Relaxed structures: β-Al0.25Ga1.75O3/β-Al0.75In0.25GaO3 on β-Al0.75Ga1.25O3(001)

Each layer is strained to the substrate's lattice, and an alloy is one ordered cell. In a superlattice, the layers' middles were held while the interfaces relaxed.

A superlattice of the two layers (Al11Ga27In2O60), relaxed in r2SCAN:
100
Lattice="12.086 0 0 0 2.991 0 5.211 0 28.3669" pbc="T T T"
O 1.887 0 0.608
O 7.821 1.496 0.668
Ga 10.684 0 1.138
Ga 4.656 1.496 1.098
O 5.676 0 1.41
O 11.684 1.496 1.471
Al 7.493 0 1.792
Ga 1.497 1.496 1.78
O 9.325 0 2.421
O 3.376 1.496 2.461
O 7.324 1.496 3.124
O 1.321 0 3.181
Ga 9.194 1.496 3.835
Ga 3.203 0 3.874
O 5.089 0 4.221
O 11.076 1.496 4.202
Ga 12.093 0 4.498
Ga 6.094 1.496 4.536
O 8.795 0 5.012
O 2.812 1.496 5.047
O 12.553 0 6.266
O 6.48 1.496 6.33
Ga 9.271 0 6.781
Ga 3.303 1.496 6.814
O 4.315 0 7.106
O 10.28 1.496 7.081
Al 6.132 0 7.442
Ga 12.182 1.496 7.432
O 7.948 0 8.09
O 1.981 1.496 8.127
O 12.011 0 8.828
O 5.946 1.496 8.783
Ga 1.812 0 9.53
Ga 7.807 1.496 9.492
O 9.693 1.496 9.848
O 3.698 0 9.878
Ga 10.702 0 10.156
Ga 4.713 1.496 10.203
O 7.409 0 10.676
O 13.528 1.496 10.713
O 11.158 0 11.927
O 5.13 1.496 12.004
Ga 7.869 0 12.462
Ga 14.019 1.496 12.483
O 8.884 1.496 12.739
O 2.964 0 12.792
Al 4.802 0 13.135
Ga 10.779 1.496 13.094
O 6.596 0 13.836
O 12.682 1.496 13.793
O 10.645 0 14.499
O 4.64 1.496 14.489
Al 12.466 0 15.124
Al 6.47 1.496 15.218
O 14.295 0 15.481
O 8.323 1.496 15.519
Ga 3.247 1.496 15.73
Ga 9.336 0 15.861
O 12.085 1.496 16.22
O 6.203 0 16.345
O 3.868 1.496 17.438
O 9.791 0 17.659
Ga 12.387 1.496 18.017
Ga 6.603 0 18.158
O 13.389 0 18.322
O 7.632 1.496 18.467
In 15.442 0 18.797
Al 9.418 1.496 18.814
O 11.206 1.496 19.468
O 5.391 0 19.6
O 9.261 0 20.154
O 15.382 1.496 20.348
Al 11.061 0 20.792
Al 5.181 1.496 20.969
O 12.898 0 21.124
O 7.011 1.496 21.274
Ga 13.906 1.496 21.464
Ga 8.016 0 21.57
O 10.707 1.496 21.907
O 4.881 0 22.074
O 14.562 1.496 23.144
O 8.454 0 23.37
Ga 11.016 1.496 23.711
Ga 5.252 0 23.875
O 12.021 0 24.004
O 6.278 1.496 24.182
In 14.05 0 24.498
Al 8.077 1.496 24.519
O 9.862 1.496 25.183
O 16.095 0 25.272
O 7.93 0 25.871
O 14.003 1.496 26.062
Al 9.753 0 26.533
Al 15.87 1.496 26.621
O 11.599 0 26.843
O 5.607 1.496 26.941
Ga 6.62 0 27.203
Ga 12.58 1.496 27.27
O 15.539 0 27.718
O 9.455 1.496 27.665
